Relaxed crystal structures

GaHf2O4 (R-3m), relaxed in r2SCAN:
{"group": "R-3m", "cell": {"a": 3.355, "c": 34.142}, "sites": [["Ga", "3a", 0, 0, 0], ["Hf", "6c", 0, 0, 0.2123], ["O", "6c", 0, 0, 0.1454], ["O", "6c", 0, 0, 0.4279]]}

GaHf2O4 (P21/c), relaxed in r2SCAN:
{"group": "P2_1/c", "cell": {"a": 32.88, "b": 5.22, "c": 5.256, "beta": 98.82}, "sites": [["Ga", "2a", 0, 0, 0], ["Ga", "4e", 0.0668, 0.871, 0.2652], ["Ga", "4e", 0.0679, 0.378, 0.2409], ["Hf", "4e", 0.1562, 0.0472, 0.2237], ["Hf", "4e", 0.3105, 0.0423, 0.2181], ["Hf", "4e", 0.4654, 0.0419, 0.2102], ["Hf", "4e", 0.6203, 0.042, 0.2021], ["Hf", "4e", 0.7752, 0.0429, 0.1941], ["O", "4e", 0.1283, 0.355, 0.3526], ["O", "4e", 0.2792, 0.3423, 0.3483], ["O", "4e", 0.4339, 0.3405, 0.3414], ["O", "4e", 0.5888, 0.3405, 0.3334], ["O", "4e", 0.7439, 0.3412, 0.3254], ["O", "4e", 0.1815, 0.764, 0.4956], ["O", "4e", 0.3369, 0.7589, 0.4885], ["O", "4e", 0.4919, 0.7586, 0.4804], ["O", "4e", 0.6468, 0.7585, 0.4723], ["O", "4e", 0.8004, 0.7568, 0.4625]]}

GaHf2O4 (Pc), relaxed in r2SCAN:
{"group": "Pc", "cell": {"a": 32.696, "b": 5.188, "c": 5.268, "beta": 97.07}, "sites": [["Ga", "2a", 0.9655, 0.3107, 0.326], ["Ga", "2a", 0.8951, 0.1802, 0.2075], ["Ga", "2a", 0.8669, 0.295, 0.7031], ["Ga", "2a", 0.8181, -0.2175, 0.6803], ["Ga", "2a", 0.7879, 0.2838, 0.6548], ["Hf", "2a", 0.0414, 0.7922, 0.2144], ["Hf", "2a", 0.1968, 0.7916, 0.177], ["Hf", "2a", 0.3523, 0.7917, 0.1377], ["Hf", "2a", 0.5079, 0.7915, 0.0983], ["Hf", "2a", 0.6638, 0.7887, 0.0549], ["Hf", "2a", 0.1109, 0.291, 0.2823], ["Hf", "2a", 0.2664, 0.2912, 0.2432], ["Hf", "2a", 0.422, 0.2912, 0.2038], ["Hf", "2a", 0.5777, 0.2903, 0.1637], ["Hf", "2a", 0.7331, 0.278, 0.1151], ["O", "2a", 0.0124, 0.097, 0.3455], ["O", "2a", 0.1659, 0.0892, 0.3175], ["O", "2a", 0.3214, 0.0888, 0.2784], ["O", "2a", 0.4769, 0.0885, 0.2392], ["O", "2a", 0.632, 0.0847, 0.2003], ["O", "2a", 0.986, 0.5961, 0.1673], ["O", "2a", 0.1434, 0.5863, 0.1422], ["O", "2a", 0.299, 0.5862, 0.103], ["O", "2a", 0.4546, 0.5857, 0.0632], ["O", "2a", 0.6109, 0.5806, 1.02], ["O", "2a", 0.0687, 0.5118, 0.48], ["O", "2a", 0.2243, 0.509, 0.4425], ["O", "2a", 0.3799, 0.5089, 0.4032], ["O", "2a", 0.5357, 0.509, 0.3638], ["O", "2a", 0.6937, 0.5031, 0.3276], ["O", "2a", 0.0854, 0.0051, 1.0205], ["O", "2a", 0.2406, 0.0071, 0.9794], ["O", "2a", 0.3961, 0.0071, 0.94], ["O", "2a", 0.5516, 0.0063, 0.9005], ["O", "2a", 0.7055, 0.005, 0.8486]]}

GaHf2O4 (P1), relaxed in r2SCAN:
{"group": "P1", "cell": {"a": 5.147, "b": 5.152, "c": 37.455, "alpha": 92.51, "beta": 99.87, "gamma": 90.14}, "sites": [["Ga", "1a", 0.279, 0.434, 0.9648], ["Ga", "1a", 0.7273, -0.0063, 0.9731], ["Ga", "1a", 0.2741, 0.4239, 0.9003], ["Ga", "1a", 0.5813, 0.9097, 0.9074], ["Ga", "1a", 0.7299, 0.4051, 0.8762], ["Ga", "1a", 0.0597, 0.9126, 0.8879], ["Ga", "1a", 0.6517, 0.3236, 0.8016], ["Ga", "1a", 0.5132, 0.888, 0.8353], ["Ga", "1a", 0.1824, 0.3632, 0.8301], ["Ga", "1a", 0.9765, -0.1049, 0.8194], ["Ga", "1a", 0.2286, 0.6923, 0.7759], ["Hf", "1a", 0.2525, 0.0383, 0.0256], ["Hf", "1a", 0.2525, 0.091, 0.1681], ["Hf", "1a", 0.2549, 0.1362, 0.3101], ["Hf", "1a", 0.2578, 0.1814, 0.4521], ["Hf", "1a", 0.2608, 0.2262, 0.594], ["Hf", "1a", 0.2586, 0.2462, 0.7347], ["Hf", "1a", 0.7027, 0.551, 0.0378], ["Hf", "1a", 0.7014, 0.5948, 0.18], ["Hf", "1a", 0.7038, 0.6402, 0.3221], ["Hf", "1a", 0.7067, 0.6856, 0.4641], ["Hf", "1a", 0.7098, 0.7312, 0.6061], ["Hf", "1a", 0.6893, 0.7785, 0.7482], ["Hf", "1a", 0.7004, 0.9895, 0.1089], ["Hf", "1a", 0.7022, 1.0338, 0.251], ["Hf", "1a", 0.705, 1.0791, 0.3931], ["Hf", "1a", 0.7078, 1.1244, 0.535], ["Hf", "1a", 0.7089, 1.1716, 0.6768], ["Hf", "1a", 0.2514, 0.4838, 0.0968], ["Hf", "1a", 0.2531, 0.5302, 0.2391], ["Hf", "1a", 0.256, 0.5758, 0.3811], ["Hf", "1a", 0.259, 0.6213, 0.5231], ["Hf", "1a", 0.2612, 0.664, 0.6652], ["O", "1a", 0.9073, 0.8147, 0.0138], ["O", "1a", 0.9141, 0.8672, 0.1596], ["O", "1a", 0.9133, 0.9187, 0.3025], ["O", "1a", 0.9156, 0.9653, 0.4446], ["O", "1a", 0.9188, 1.0098, 0.5865], ["O", "1a", 0.9101, 1.0602, 0.7287], ["O", "1a", 0.043, 0.1981, 0.9781], ["O", "1a", 0.0394, 0.2154, 0.1186], ["O", "1a", 0.0449, 0.2527, 0.26], ["O", "1a", 0.0488, 0.2959, 0.4017], ["O", "1a", 0.0516, 0.3416, 0.5437], ["O", "1a", 0.0558, 0.3851, 0.6861], ["O", "1a", 0.5404, 0.2386, -0.0001], ["O", "1a", 0.5281, 0.2976, 0.142], ["O", "1a", 0.5305, 0.3437, 0.2842], ["O", "1a", 0.5335, 0.3891, 0.4262], ["O", "1a", 0.5365, 0.4345, 0.5682], ["O", "1a", 0.5445, 0.4788, 0.7102], ["O", "1a", 0.4027, 0.72, 0.9961], ["O", "1a", 0.4275, 0.7839, 0.1359], ["O", "1a", 0.4286, 0.8288, 0.2779], ["O", "1a", 0.4313, 0.8738, 0.4199], ["O", "1a", 0.4342, 0.9193, 0.5618], ["O", "1a", 0.4337, 0.9672, 0.7029], ["O", "1a", 0.0368, 0.3244, 0.048], ["O", "1a", 0.0423, 0.379, 0.1892], ["O", "1a", 0.0469, 0.4284, 0.3307], ["O", "1a", 0.0503, 0.4745, 0.4726], ["O", "1a", 0.0521, 0.5176, 0.6149], ["O", "1a", 0.9181, 0.7113, 0.0874], ["O", "1a", 0.913, 0.7448, 0.2312], ["O", "1a", 0.9143, 0.7874, 0.3736], ["O", "1a", 0.9172, 0.8326, 0.5156], ["O", "1a", 0.9207, 0.8776, 0.6578], ["O", "1a", 0.4299, 0.7726, 0.0656], ["O", "1a", 0.4281, 0.8167, 0.2069], ["O", "1a", 0.4303, 0.8626, 0.3489], ["O", "1a", 0.4332, 0.9081, 0.4909], ["O", "1a", 0.436, 0.953, 0.6327], ["O", "1a", 0.5261, 0.2625, 0.0707], ["O", "1a", 0.5286, 0.3063, 0.2132], ["O", "1a", 0.5315, 0.3516, 0.3553], ["O", "1a", 0.5345, 0.397, 0.4972], ["O", "1a", 0.5367, 0.4426, 0.6391]]}

GaHf2O4 (Pm), relaxed in r2SCAN:
{"group": "Pm", "cell": {"a": 67.587, "b": 3.218, "c": 4.81, "beta": 88.61}, "sites": [["Ga", "1b", 0.97, 0.5, 0.51], ["Ga", "1b", 0.9349, 0.5, 0.3986], ["Ga", "1a", 0.9245, 0, 0.9827], ["Ga", "1a", 0.9033, 0, 0.536], ["Ga", "1b", 0.8901, 0.5, 1.0766], ["Ga", "1b", 0.868, 0.5, 0.6153], ["Ga", "1a", 0.8558, 0, 1.1704], ["Ga", "1a", 0.8199, 0, 0.4266], ["Ga", "1b", 0.831, 0.5, 0.8708], ["Ga", "1b", 0.7942, 0.5, -0.0036], ["Ga", "1a", 0.7825, 0, 0.518], ["Hf", "1a", 0.0007, 0, -0.0122], ["Hf", "1a", 0.0727, 0, -0.0364], ["Hf", "1a", 0.1446, 0, -0.0609], ["Hf", "1a", 0.2165, 0, -0.0854], ["Hf", "1a", 0.2885, 0, -0.1099], ["Hf", "1a", 0.3604, 0, -0.1344], ["Hf", "1a", 0.4323, 0, -0.1589], ["Hf", "1a", 0.5042, 0, -0.1835], ["Hf", "1a", 0.5762, 0, -0.208], ["Hf", "1a", 0.6481, 0, -0.2326], ["Hf", "1a", 0.72, 0, -0.2581], ["Hf", "1b", 0.0367, 0.5, 0.4758], ["Hf", "1b", 0.1087, 0.5, 0.4516], ["Hf", "1b", 0.1806, 0.5, 0.4271], ["Hf", "1b", 0.2525, 0.5, 0.4026], ["Hf", "1b", 0.3244, 0.5, 0.3781], ["Hf", "1b", 0.3964, 0.5, 0.3536], ["Hf", "1b", 0.4683, 0.5, 0.3291], ["Hf", "1b", 0.5402, 0.5, 0.3046], ["Hf", "1b", 0.6121, 0.5, 0.2801], ["Hf", "1b", 0.684, 0.5, 0.2555], ["Hf", "1b", 0.755, 0.5, 0.2286], ["O", "1a", 0.0232, 0, 0.2822], ["O", "1a", 0.095, 0, 0.2591], ["O", "1a", 0.1669, 0, 0.2348], ["O", "1a", 0.2389, 0, 0.2103], ["O", "1a", 0.3108, 0, 0.1858], ["O", "1a", 0.3827, 0, 0.1613], ["O", "1a", 0.4546, 0, 0.1368], ["O", "1a", 0.5266, 0, 0.1123], ["O", "1a", 0.5985, 0, 0.0877], ["O", "1a", 0.6705, 0, 0.0627], ["O", "1a", 0.7427, 0, 0.0351], ["O", "1a", 0.9795, 0, 0.6811], ["O", "1a", 0.0509, 0, 0.6675], ["O", "1a", 0.1229, 0, 0.6424], ["O", "1a", 0.1948, 0, 0.6178], ["O", "1a", 0.2667, 0, 0.5932], ["O", "1a", 0.3387, 0, 0.5688], ["O", "1a", 0.4106, 0, 0.5443], ["O", "1a", 0.4825, 0, 0.5197], ["O", "1a", 0.5544, 0, 0.4953], ["O", "1a", 0.6263, 0, 0.471], ["O", "1a", 0.6982, 0, 0.4482], ["O", "1b", 0.0149, 0.5, 0.7867], ["O", "1b", 0.0869, 0.5, 0.7631], ["O", "1b", 0.1588, 0.5, 0.7387], ["O", "1b", 0.2308, 0.5, 0.7143], ["O", "1b", 0.3027, 0.5, 0.6897], ["O", "1b", 0.3746, 0.5, 0.6653], ["O", "1b", 0.4465, 0.5, 0.6408], ["O", "1b", 0.5185, 0.5, 0.6162], ["O", "1b", 0.5904, 0.5, 0.5917], ["O", "1b", 0.6623, 0.5, 0.5667], ["O", "1b", 0.7339, 0.5, 0.5388], ["O", "1b", 0.9871, 0.5, 0.1884], ["O", "1b", 0.0591, 0.5, 0.1659], ["O", "1b", 0.131, 0.5, 0.1408], ["O", "1b", 0.2029, 0.5, 0.1162], ["O", "1b", 0.2748, 0.5, 0.0917], ["O", "1b", 0.3468, 0.5, 0.0672], ["O", "1b", 0.4187, 0.5, 0.0427], ["O", "1b", 0.4906, 0.5, 0.0182], ["O", "1b", 0.5625, 0.5, -0.0063], ["O", "1b", 0.6345, 0.5, -0.0305], ["O", "1b", 0.7065, 0.5, -0.0531]]}

GaHf2O4 (Cm), relaxed in r2SCAN:
{"group": "Im", "cell": {"a": 11.188, "b": 3.207, "c": 11.28, "beta": 80.9}, "sites": [["Ga", "2a", 0.065, 0, 0.009], ["Ga", "2a", 0.4057, 0, 0.4691], ["Hf", "2a", 0.3598, 0, 0.1271], ["Hf", "2a", 0.6322, 0, 0.796], ["Hf", "2a", 0.8223, 0, 0.3358], ["Hf", "2a", 0.1696, 0, 0.5946], ["O", "2a", 0.1565, 0, 0.1696], ["O", "2a", 0.8207, 0, 0.7453], ["O", "2a", 0.7399, 0, 0.1841], ["O", "2a", 0.2141, 0, 0.8963], ["O", "2a", 0.542, 0, 0.1097], ["O", "2a", 0.4472, 0, 0.7952], ["O", "2a", 0.8596, 0, 0.511], ["O", "2a", 0.1366, 0, 0.4137]]}

GaHf2O4 (P1), relaxed in r2SCAN:
{"group": "P1", "cell": {"a": 36.809, "b": 5.162, "c": 5.317, "alpha": 90, "beta": 97.97, "gamma": 90.16}, "sites": [["Ga", "1a", 0.9688, 0.311, 0.326], ["Ga", "1a", 0.969, 0.6934, 0.8198], ["Ga", "1a", 0.9071, 0.1344, 0.307], ["Ga", "1a", 0.9059, 0.8102, 0.6729], ["Ga", "1a", 0.8745, 0.3505, 0.6593], ["Ga", "1a", 0.8685, 0.7973, 0.0365], ["Ga", "1a", 0.8005, 0.8671, 0.9936], ["Ga", "1a", 0.806, 0.3123, 0.6068], ["Ga", "1a", 0.8434, 0.3263, 0.131], ["Ga", "1a", 0.7728, 0.3454, 0.085], ["Ga", "1a", 0.7801, 0.7809, 0.5133], ["Hf", "1a", 0.0364, 0.7924, 0.218], ["Hf", "1a", 0.0368, 0.209, 0.718], ["Hf", "1a", 0.1749, 0.795, 0.1938], ["Hf", "1a", 0.1749, 0.2115, 0.6939], ["Hf", "1a", 0.3135, 0.7979, 0.1672], ["Hf", "1a", 0.3135, 0.2142, 0.6672], ["Hf", "1a", 0.452, 0.8008, 0.1403], ["Hf", "1a", 0.452, 0.2169, 0.6403], ["Hf", "1a", 0.5906, 0.8043, 0.1129], ["Hf", "1a", 0.5905, 0.2191, 0.6143], ["Hf", "1a", 0.7271, 0.8121, 0.0816], ["Hf", "1a", 0.7295, 0.2106, 0.5756], ["Hf", "1a", 0.0985, 0.2928, 0.2918], ["Hf", "1a", 0.0985, 0.7107, 0.7921], ["Hf", "1a", 0.237, 0.296, 0.2657], ["Hf", "1a", 0.237, 0.7131, 0.7657], ["Hf", "1a", 0.3755, 0.2988, 0.2388], ["Hf", "1a", 0.3755, 0.7158, 0.7388], ["Hf", "1a", 0.5141, 0.3018, 0.2117], ["Hf", "1a", 0.5141, 0.7185, 0.7117], ["Hf", "1a", 0.6528, 0.3047, 0.1834], ["Hf", "1a", 0.6532, 0.7202, 0.6802], ["O", "1a", 0.01, 0.0898, 0.3528], ["O", "1a", 0.0107, 0.9098, 0.8544], ["O", "1a", 0.1471, 0.0844, 0.3387], ["O", "1a", 0.147, 0.9209, 0.8385], ["O", "1a", 0.2855, 0.0868, 0.3122], ["O", "1a", 0.2855, 0.9242, 0.8123], ["O", "1a", 0.424, 0.0893, 0.2856], ["O", "1a", 0.424, 0.9272, 0.7856], ["O", "1a", 0.5624, 0.0906, 0.2599], ["O", "1a", 0.5623, 0.9326, 0.7606], ["O", "1a", 0.6982, 0.0675, 0.2556], ["O", "1a", 0.6998, 0.9613, 0.7534], ["O", "1a", 0.987, 0.5886, 0.1594], ["O", "1a", 0.9884, 0.4127, 0.6617], ["O", "1a", 0.128, 0.5806, 0.1474], ["O", "1a", 0.1279, 0.4235, 0.6478], ["O", "1a", 0.2666, 0.5835, 0.1211], ["O", "1a", 0.2666, 0.4268, 0.6211], ["O", "1a", 0.4051, 0.586, 0.094], ["O", "1a", 0.4051, 0.4298, 0.594], ["O", "1a", 0.5439, 0.5866, 0.0651], ["O", "1a", 0.5439, 0.4353, 0.5647], ["O", "1a", 0.6834, 0.5666, 1.0171], ["O", "1a", 0.6856, 0.4646, 0.5179], ["O", "1a", 0.061, 0.5119, 0.4838], ["O", "1a", 0.061, 0.4898, 0.9847], ["O", "1a", 0.1996, 0.5121, 0.4599], ["O", "1a", 0.1996, 0.4954, 0.9598], ["O", "1a", 0.3382, 0.5149, 0.4331], ["O", "1a", 0.3382, 0.4982, 0.9331], ["O", "1a", 0.4767, 0.5176, 0.406], ["O", "1a", 0.4768, 0.5011, 0.9061], ["O", "1a", 0.6161, 0.5196, 0.3779], ["O", "1a", 0.6155, 0.5059, 0.8756], ["O", "1a", 0.0759, 0.0048, 0.0312], ["O", "1a", 0.0757, 0.9968, 0.5297], ["O", "1a", 0.214, 0.0099, 1.002], ["O", "1a", 0.214, 0.9982, 0.502], ["O", "1a", 0.3525, 0.0127, 0.9752], ["O", "1a", 0.3525, 1.001, 0.4752], ["O", "1a", 0.491, 0.0153, 0.9484], ["O", "1a", 0.4911, 1.004, 0.4484], ["O", "1a", 0.6295, 0.017, 0.9226], ["O", "1a", 0.6293, 1.0087, 0.4236]]}

GaHf2O4 (P1), relaxed in r2SCAN:
{"group": "P1", "cell": {"a": 36.131, "b": 5.188, "c": 5.314, "alpha": 90.07, "beta": 96.25, "gamma": 90.63}, "sites": [["Ga", "1a", 0.8895, 0.193, 0.928], ["Ga", "1a", 0.8903, 0.8157, 0.4229], ["Ga", "1a", 0.8251, 0.2661, 1.0072], ["Ga", "1a", 0.8274, 0.6677, 0.2793], ["Ga", "1a", 0.7752, 0.8982, 1.0186], ["Ga", "1a", 0.7766, 0.7848, 0.534], ["Ga", "1a", 0.7679, 0.3057, 0.6917], ["Ga", "1a", 0.7098, 0.5548, 0.4541], ["Ga", "1a", 0.7136, 1.0491, 0.4215], ["Ga", "1a", 0.7102, 0.0988, 0.9239], ["Ga", "1a", 0.7126, 0.5948, 0.9606], ["Hf", "1a", 0.9473, 0.307, 0.4309], ["Hf", "1a", 0.9472, 0.7132, 0.9316], ["Hf", "1a", 0.0246, 0.8084, 0.3194], ["Hf", "1a", 0.0246, 0.2232, 0.8195], ["Hf", "1a", 0.1652, 0.8188, 0.2623], ["Hf", "1a", 0.1652, 0.2344, 0.7623], ["Hf", "1a", 0.3055, 0.8294, 0.2077], ["Hf", "1a", 0.3055, 0.2452, 0.7078], ["Hf", "1a", 0.4459, 0.8399, 0.1536], ["Hf", "1a", 0.4458, 0.256, 0.6536], ["Hf", "1a", 0.5863, 0.8477, 0.0986], ["Hf", "1a", 0.5864, 0.2708, 0.5985], ["Hf", "1a", 0.0877, 0.3128, 0.3758], ["Hf", "1a", 0.0876, 0.7289, 0.8758], ["Hf", "1a", 0.228, 0.3231, 0.3212], ["Hf", "1a", 0.228, 0.7401, 0.8212], ["Hf", "1a", 0.3684, 0.3337, 0.2667], ["Hf", "1a", 0.3683, 0.7509, 0.7668], ["Hf", "1a", 0.5089, 0.3431, 0.2115], ["Hf", "1a", 0.5088, 0.7629, 0.7113], ["Hf", "1a", 0.6496, 0.3359, 0.1496], ["Hf", "1a", 0.649, 0.7937, 0.6497], ["O", "1a", 0.9207, -0.0191, 0.1962], ["O", "1a", 0.9185, 1.0347, 0.6934], ["O", "1a", 0.9138, 0.5505, 0.6114], ["O", "1a", 0.9143, 0.4637, 1.1103], ["O", "1a", -0.0049, 0.0794, 0.4822], ["O", "1a", -0.0049, 0.9468, 0.9814], ["O", "1a", 0.1373, 0.1075, 0.4122], ["O", "1a", 0.1373, 0.9417, 0.9122], ["O", "1a", 0.2777, 0.1195, 0.3566], ["O", "1a", 0.2777, 0.9511, 0.8567], ["O", "1a", 0.418, 0.1294, 0.3028], ["O", "1a", 0.418, 0.9624, 0.8028], ["O", "1a", 0.5577, 0.1317, 0.2542], ["O", "1a", 0.5574, 0.9814, 0.7529], ["O", "1a", 0.9792, 0.5784, 0.2728], ["O", "1a", 0.9789, 0.4448, 0.7729], ["O", "1a", 0.1181, 0.6018, 0.2265], ["O", "1a", 0.1181, 0.4445, 0.7265], ["O", "1a", 0.2583, 0.6135, 0.1727], ["O", "1a", 0.2583, 0.4541, 0.6727], ["O", "1a", 0.3987, 0.6233, 0.1176], ["O", "1a", 0.3987, 0.4657, 0.6176], ["O", "1a", 0.5401, 0.6226, 0.0543], ["O", "1a", 0.5401, 0.4872, 0.555], ["O", "1a", 0.0504, 0.5261, 0.578], ["O", "1a", 0.0504, 0.5097, 1.0779], ["O", "1a", 0.1906, 0.538, 0.5235], ["O", "1a", 0.1906, 0.5194, 1.0235], ["O", "1a", 0.3309, 0.5487, 0.4691], ["O", "1a", 0.3309, 0.53, 0.9691], ["O", "1a", 0.4716, 0.5593, 0.4144], ["O", "1a", 0.4715, 0.5406, 0.9146], ["O", "1a", 0.6149, 0.5708, 0.3623], ["O", "1a", 0.6157, 0.5531, 0.8632], ["O", "1a", 0.0645, 0.0239, 0.1182], ["O", "1a", 0.0645, 1.0141, 0.6182], ["O", "1a", 0.2052, 0.0354, 1.0626], ["O", "1a", 0.2052, 1.0241, 0.5626], ["O", "1a", 0.3456, 0.046, 1.0082], ["O", "1a", 0.3456, 1.0349, 0.5082], ["O", "1a", 0.4858, 0.0553, 0.9546], ["O", "1a", 0.4858, 1.0468, 0.4543], ["O", "1a", 0.6238, 0.0609, 0.8928], ["O", "1a", 0.6248, 1.0663, 0.3924]]}

Ga5Hf11O22 (Pc), no spin, relaxed in r2SCAN:
{"group": "Pc", "cell": {"a": 34.936, "b": 5.185, "c": 5.268, "beta": 92.62}, "sites": [["Ga", "2a", 0.8865, 0.2129, 0.972], ["Ga", "2a", 0.8176, 0.1903, 0.9217], ["Ga", "2a", 0.7923, 0.2943, 0.4231], ["Ga", "2a", 0.7461, 0.2139, 0.9166], ["Ga", "2a", 0.7188, 0.2879, 0.4072], ["Hf", "2a", 0.9438, 0.2913, 0.4795], ["Hf", "2a", 0.0237, 0.7911, 0.3315], ["Hf", "2a", 0.1686, 0.7916, 0.2158], ["Hf", "2a", 0.3132, 0.7916, 0.1012], ["Hf", "2a", 0.4579, 0.7915, 0.9867], ["Hf", "2a", 0.6029, 0.7887, 0.8681], ["Hf", "2a", 0.0886, 0.2912, 0.3629], ["Hf", "2a", 0.2333, 0.2912, 0.2483], ["Hf", "2a", 0.378, 0.2911, 0.1338], ["Hf", "2a", 0.5228, 0.2902, 1.0186], ["Hf", "2a", 0.6673, 0.2781, 0.8948], ["O", "2a", 0.9166, 0.9833, 0.2425], ["O", "2a", 0.9073, 0.5279, 0.6862], ["O", "2a", 0.9941, 0.0799, 0.4941], ["O", "2a", 0.1397, 0.0883, 0.3719], ["O", "2a", 0.2845, 0.0887, 0.257], ["O", "2a", 0.4291, 0.0884, 0.1427], ["O", "2a", 0.5734, 0.0846, 0.0289], ["O", "2a", 0.9749, 0.5804, 0.3183], ["O", "2a", 0.119, 0.5856, 0.2065], ["O", "2a", 0.2637, 0.586, 0.0922], ["O", "2a", 0.4084, 0.5856, 0.9773], ["O", "2a", 0.5538, 0.5804, 0.8587], ["O", "2a", 0.0496, 0.5079, 0.5825], ["O", "2a", 0.1942, 0.5089, 0.4679], ["O", "2a", 0.3389, 0.5089, 0.3534], ["O", "2a", 0.4838, 0.509, 0.2389], ["O", "2a", 0.6307, 0.5033, 0.1266], ["O", "2a", 0.0644, 0.007, 0.1117], ["O", "2a", 0.2093, 0.007, 0.9969], ["O", "2a", 0.354, 0.007, 0.8824], ["O", "2a", 0.4987, 0.0062, 0.7679], ["O", "2a", 0.6418, 0.0047, 0.6415]]}

GaHf2O4 (P1), relaxed in r2SCAN:
{"group": "P1", "cell": {"a": 35.261, "b": 5.19, "c": 5.289, "alpha": 89.97, "beta": 92.14, "gamma": 88.83}, "sites": [["Ga", "1a", 0.885, 0.213, 0.972], ["Ga", "1a", 0.8854, 0.8661, 0.4563], ["Ga", "1a", 0.8396, 0.2562, 0.4185], ["Ga", "1a", 0.8128, 0.175, 0.8847], ["Ga", "1a", 0.8141, 0.7196, 0.3487], ["Ga", "1a", 0.7743, 0.1558, 0.3171], ["Ga", "1a", 0.7862, 0.6706, 0.8421], ["Ga", "1a", 0.7383, 0.1244, 0.836], ["Ga", "1a", 0.739, 0.6868, 0.3233], ["Ga", "1a", 0.7063, 0.1955, 0.3195], ["Ga", "1a", 0.7115, 0.632, 0.8088], ["Hf", "1a", 0.9437, 0.3301, 0.4321], ["Hf", "1a", 0.9437, 0.7343, 0.9299], ["Hf", "1a", 0.0226, 0.8122, 0.2807], ["Hf", "1a", 0.0227, 0.2271, 0.7804], ["Hf", "1a", 0.1661, 0.7919, 0.1557], ["Hf", "1a", 0.1661, 0.2078, 0.6557], ["Hf", "1a", 0.3092, 0.7719, 0.033], ["Hf", "1a", 0.3093, 0.188, 0.533], ["Hf", "1a", 0.4524, 0.7519, 0.9105], ["Hf", "1a", 0.4524, 0.1683, 0.4105], ["Hf", "1a", 0.5958, 0.7289, 0.7844], ["Hf", "1a", 0.5958, 0.1512, 0.2833], ["Hf", "1a", 0.087, 0.3027, 0.307], ["Hf", "1a", 0.087, 0.7188, 0.8071], ["Hf", "1a", 0.2302, 0.2823, 0.1843], ["Hf", "1a", 0.2302, 0.6994, 0.6843], ["Hf", "1a", 0.3733, 0.2623, 0.0617], ["Hf", "1a", 0.3733, 0.6797, 0.5617], ["Hf", "1a", 0.5166, 0.2416, -0.0616], ["Hf", "1a", 0.5166, 0.6609, 0.4385], ["Hf", "1a", 0.6597, 0.2111, 0.8057], ["Hf", "1a", 0.6597, 0.655, 0.3096], ["O", "1a", 0.9183, 1.001, 0.2112], ["O", "1a", 0.9162, 0.0654, 0.7188], ["O", "1a", 0.9086, 0.588, 0.6219], ["O", "1a", 0.9089, 0.4896, 0.1213], ["O", "1a", 0.9925, 0.0932, 0.4543], ["O", "1a", 0.9929, 0.9524, 0.9531], ["O", "1a", 0.1375, 0.0892, 0.3164], ["O", "1a", 0.1375, 0.9183, 0.8164], ["O", "1a", 0.2808, 0.0706, 0.1926], ["O", "1a", 0.2808, 0.8972, 0.6926], ["O", "1a", 0.4239, 0.0504, 0.0702], ["O", "1a", 0.4239, 0.8776, 0.5702], ["O", "1a", 0.5666, 0.0265, -0.051], ["O", "1a", 0.5666, 0.8624, 0.4493], ["O", "1a", 0.9757, 0.5936, 0.2577], ["O", "1a", 0.9755, 0.4565, 0.7573], ["O", "1a", 0.1175, 0.5888, 0.146], ["O", "1a", 0.1175, 0.4243, 0.6461], ["O", "1a", 0.2605, 0.57, 0.0242], ["O", "1a", 0.2605, 0.4034, 0.5242], ["O", "1a", 0.4037, 0.5497, 0.9013], ["O", "1a", 0.4037, 0.3839, 0.4012], ["O", "1a", 0.5476, 0.5242, 0.7745], ["O", "1a", 0.5476, 0.3699, 0.274], ["O", "1a", 0.0486, 0.5241, 0.5276], ["O", "1a", 0.0486, 0.5078, 0.0276], ["O", "1a", 0.1917, 0.5053, 0.4055], ["O", "1a", 0.1917, 0.4872, 0.9055], ["O", "1a", 0.3348, 0.4855, 0.283], ["O", "1a", 0.3348, 0.4673, 0.783], ["O", "1a", 0.4782, 0.4657, 0.1603], ["O", "1a", 0.4782, 0.4473, 0.6604], ["O", "1a", 0.6239, 0.4396, 0.04], ["O", "1a", 0.6234, 0.4333, 0.5397], ["O", "1a", 0.0631, 0.0196, 0.0598], ["O", "1a", 0.063, 1.0085, 0.5596], ["O", "1a", 0.2066, 0.0007, 0.9354], ["O", "1a", 0.2066, 0.9877, 0.4354], ["O", "1a", 0.3498, -0.0192, 0.8128], ["O", "1a", 0.3498, 0.9678, 0.3128], ["O", "1a", 0.4929, -0.0398, 0.6904], ["O", "1a", 0.4929, 0.9488, 0.1904], ["O", "1a", 0.6344, -0.0605, 0.5561], ["O", "1a", 0.6346, 0.9297, 0.0553]]}

GaHf2O4 (Pmn21), relaxed in r2SCAN:
{"group": "Pmn2_1", "cell": {"a": 3.217, "b": 60.338, "c": 4.869}, "sites": [["Ga", "2a", 0, 0.4249, 0.89], ["Ga", "2a", 0, 0.5761, 0.8163], ["Ga", "2a", 0, 0.4568, 0.5476], ["Ga", "2a", 0, 0.5314, 0.5965], ["Ga", "2a", 0, 0.5065, 0.1142], ["Hf", "2a", 0, 0.6209, 0.0828], ["Hf", "2a", 0, 0.7005, 0.0756], ["Hf", "2a", 0, 0.7804, 0.0747], ["Hf", "2a", 0, 0.8602, 0.0746], ["Hf", "2a", 0, 0.9401, 0.0746], ["Hf", "2a", 0, 0.02, 0.0746], ["Hf", "2a", 0, 0.0998, 0.0746], ["Hf", "2a", 0, 0.1797, 0.0746], ["Hf", "2a", 0, 0.2596, 0.0746], ["Hf", "2a", 0, 0.3395, 0.0755], ["O", "2a", 0, 0.6458, 0.3683], ["O", "2a", 0, 0.7249, 0.3792], ["O", "2a", 0, 0.8046, 0.3806], ["O", "2a", 0, 0.8845, 0.3808], ["O", "2a", 0, 0.9644, 0.3808], ["O", "2a", 0, 0.0442, 0.3808], ["O", "2a", 0, 0.1241, 0.3808], ["O", "2a", 0, 0.204, 0.3805], ["O", "2a", 0, 0.284, 0.3785], ["O", "2a", 0, 0.3651, 0.3586], ["O", "2a", 0, 0.6758, 0.7723], ["O", "2a", 0, 0.756, 0.7689], ["O", "2a", 0, 0.836, 0.7684], ["O", "2a", 0, 0.9158, 0.7684], ["O", "2a", 0, 0.9957, 0.7684], ["O", "2a", 0, 0.0756, 0.7684], ["O", "2a", 0, 0.1554, 0.7684], ["O", "2a", 0, 0.2353, 0.7687], ["O", "2a", 0, 0.3149, 0.7706], ["O", "2a", 0, 0.3932, 0.7734]]}
